Relaxed crystal structures

TiFe2Zn (I4/mmm), relaxed in r2SCAN:
{"group": "I4/mmm", "cell": {"a": 3.739, "c": 7.535}, "sites": [["Ti", "2a", 0, 0, 0], ["Zn", "2b", 0, 0, 0.5], ["Fe", "4d", 0, 0.5, 0.25]]}

Fe2TiAl (P4/mmm), relaxed in r2SCAN:
{"group": "P4/mmm", "cell": {"a": 4.158, "c": 2.968}, "sites": [["Ti", "1a", 0, 0, 0], ["Al", "1c", 0.5, 0.5, 0], ["Fe", "2e", 0, 0.5, 0.5]]}
